Relaxed surfaces of MnFeAl4 (P4/mmm)

Miller indices refer to the conventional cell with roughly a = 3.0 Å, c = 8.6 Å. A slab's termination, or an adsorbate's site, needn't be the most stable one. Unless it was free, the lattice is the bulk crystal's, which may come from another functional.

A (110) slab (48 Al, 12 Fe and 12 Mn atoms), relaxed in r2SCAN:
72
Lattice="4.2857 0 0 0 17.4154 0 0 0 24.9942" pbc="T T F"
Al 0 1.518 7.017
Al 0 7.175 7.037
Al 0 10.24 7.037
Al 0 15.897 7.017
Al 2.143 3.032 7.116
Al 2.143 5.647 7.119
Mn 2.143 8.708 7.143
Al 2.143 11.768 7.119
Al 2.143 14.383 7.116
Mn 2.143 0 7.176
Fe 0 4.353 7.171
Fe 0 13.062 7.171
Mn 0 0 9.191
Mn 0 8.708 9.191
Al 2.143 1.436 9.324
Al 0 3.054 9.295
Fe 2.143 4.339 9.306
Al 0 5.634 9.296
Al 2.143 7.279 9.307
Al 2.143 10.137 9.307
Al 0 11.781 9.296
Fe 2.143 13.077 9.306
Al 0 14.361 9.295
Al 2.143 15.979 9.324
Al 0 1.415 11.397
Al 2.143 3.062 11.444
Fe 0 4.358 11.435
Al 2.143 5.64 11.439
Al 0 7.271 11.387
Al 0 10.145 11.387
Al 2.143 11.775 11.439
Fe 0 13.058 11.435
Al 2.143 14.354 11.444
Al 0 16 11.397
Mn 2.143 0 11.485
Mn 2.143 8.708 11.462
Mn 0 0 13.532
Al 0 5.645 13.55
Mn 0 8.708 13.509
Al 0 11.77 13.55
Al 2.143 1.436 13.608
Al 0 3.066 13.556
Fe 2.143 4.349 13.56
Al 2.143 7.292 13.597
Al 2.143 10.123 13.597
Fe 2.143 13.067 13.56
Al 0 14.349 13.556
Al 2.143 15.979 13.608
Al 0 1.429 15.688
Al 2.143 3.073 15.699
Fe 0 4.368 15.688
Al 2.143 5.653 15.699
Al 0 7.272 15.669
Al 0 10.144 15.669
Al 2.143 11.762 15.699
Fe 0 13.047 15.688
Al 2.143 14.342 15.699
Al 0 15.987 15.688
Mn 2.143 0 15.805
Mn 2.143 8.708 15.802
Fe 2.143 4.356 17.823
Mn 0 8.708 17.817
Fe 2.143 13.06 17.823
Mn 0 0 17.852
Al 0 3.062 17.876
Al 0 5.676 17.877
Al 0 11.739 17.877
Al 0 14.354 17.876
Al 2.143 1.534 17.958
Al 2.143 7.19 17.976
Al 2.143 10.225 17.976
Al 2.143 15.882 17.958
